Relaxed structures: In0.875Ga0.125As/Al0.8125Ga0.1875As0.4375Sb0.5625 on In0.625Al0.375As(001)

Each layer is strained to the substrate's lattice, and an alloy is one quasirandom cell.

Bulk Al0.8125Ga0.1875As0.4375Sb0.5625, strained in its (001) plane (13 Al, 7 As, 3 Ga and 9 Sb atoms), relaxed in r2SCAN+rVV10:
32
Lattice="8.3835 0 0 0 8.3835 0 0 0 11.8812" pbc="T T T"
Al 0.105 4.199 0.64
Al 0.014 8.373 0.74
Al 4.059 4.207 0.83
Al 4.192 8.365 0.931
As 2.023 4.215 2.203
Sb 6.328 4.213 2.198
As 2.047 8.365 2.192
As 6.346 8.355 2.186
Al 2.065 2.092 3.515
Al 6.306 1.969 3.62
Al 1.99 6.3 3.597
Ga 6.393 6.394 3.704
Sb 4.152 2.055 5.144
As 0.043 6.338 5.123
Sb 4.166 6.328 5.138
Sb 0.031 2.067 5.159
Al 0.006 4.318 6.537
Al 4.199 4.198 6.684
Al 0.108 8.279 6.659
Al 4.065 8.376 6.803
Sb 2.043 4.211 8.198
Sb 6.353 4.21 8.205
As 2.028 8.363 8.203
Sb 6.334 8.365 8.199
Al 1.973 1.979 9.664
Ga 2.002 6.389 9.683
Al 6.425 2.09 9.781
Ga 6.393 6.292 9.788
As 0.047 2.061 11.214
Sb 4.163 2.06 11.187
As 0.041 6.319 11.197
Sb 4.163 6.321 11.181

A superlattice of the two layers (20 Al, 35 As, 7 Ga, 21 In and 13 Sb atoms), relaxed in r2SCAN:
96
Lattice="8.3835 0 0 0 8.3835 0 0 0 36.2518" pbc="T T T"
Ga 4.195 4.204 0.727
In 0.001 4.277 0.675
In 0.029 8.299 0.71
In 4.164 0.006 0.779
As 2.182 4.202 2.179
As 6.206 4.21 2.165
As 2.075 8.378 2.328
As 6.308 8.37 2.262
In 2.094 2.136 3.832
In 6.295 2.12 3.774
In 2.117 6.252 3.823
In 6.267 6.267 3.8
As 4.221 2.1 5.379
As 8.359 2.111 5.392
As 4.2 6.283 5.385
As 8.376 6.272 5.354
In 4.221 4.199 6.946
In 4.217 8.375 6.944
In 8.358 8.362 6.949
In 8.356 4.211 6.952
As 2.108 0.005 8.484
As 2.099 4.189 8.461
As 6.286 4.288 8.557
As 6.273 8.286 8.579
In 2.122 2.113 10.036
In 6.27 2.112 10.028
In 2.119 6.273 10.029
Ga 6.271 6.268 10.027
As 0 2.097 11.547
As 4.294 6.194 11.537
As 8.284 6.284 11.453
As 4.202 2.198 11.633
In 4.228 8.364 13.045
Ga 4.22 4.217 13.053
In 8.368 4.214 13.063
In 8.345 8.36 13.054
As 2.204 4.217 14.498
As 6.19 4.195 14.549
As 2.099 8.371 14.552
As 6.282 0.003 14.653
In 2.13 2.103 16.085
In 2.117 6.291 16.108
In 6.256 2.128 16.173
In 6.265 6.261 16.164
As 0.03 2.102 17.684
As 0.022 6.285 17.693
As 4.166 6.301 17.737
As 4.161 2.089 17.768
Al 0.012 0.001 19.037
Al 0.089 4.194 19.009
Al 4.09 4.217 19.052
Al 4.179 8.364 19.099
As 2.075 8.369 20.439
As 6.308 8.358 20.428
As 2.074 4.216 20.47
Sb 6.297 4.207 20.51
Al 2.093 2.091 21.775
Al 6.281 1.95 21.894
Al 2.013 6.305 21.856
Ga 6.368 6.407 21.974
Sb 4.149 2.048 23.44
Sb 0.035 2.064 23.398
As 0.043 6.343 23.367
Sb 4.161 6.333 23.431
Al 0.005 4.318 24.786
Al 0.105 8.281 24.912
Al 4.2 4.197 24.969
Al 4.057 8.375 25.093
Sb 2.032 4.209 26.466
Sb 6.364 4.209 26.477
As 2.013 8.362 26.471
Sb 6.338 8.365 26.467
Al 1.966 1.974 27.933
Ga 1.993 6.392 27.954
Al 6.431 2.085 28.053
Ga 6.398 6.295 28.062
Sb 4.158 6.324 29.445
As 0.049 2.047 29.493
Sb 4.16 2.051 29.45
As 0.043 6.326 29.48
Al 0.111 4.194 30.781
Al 0.013 8.371 30.929
Al 4.045 4.203 30.963
Al 4.19 8.361 31.088
Sb 6.324 4.207 32.303
As 2.021 4.213 32.351
As 6.327 8.345 32.372
As 2.062 8.361 32.381
Al 2.083 2.105 33.687
Al 6.286 1.998 33.761
Al 1.994 6.28 33.779
Ga 6.386 6.343 33.86
Sb 0.015 2.078 35.271
Sb 4.167 2.167 35.314
Sb 4.177 6.232 35.314
As 0.026 6.305 35.259
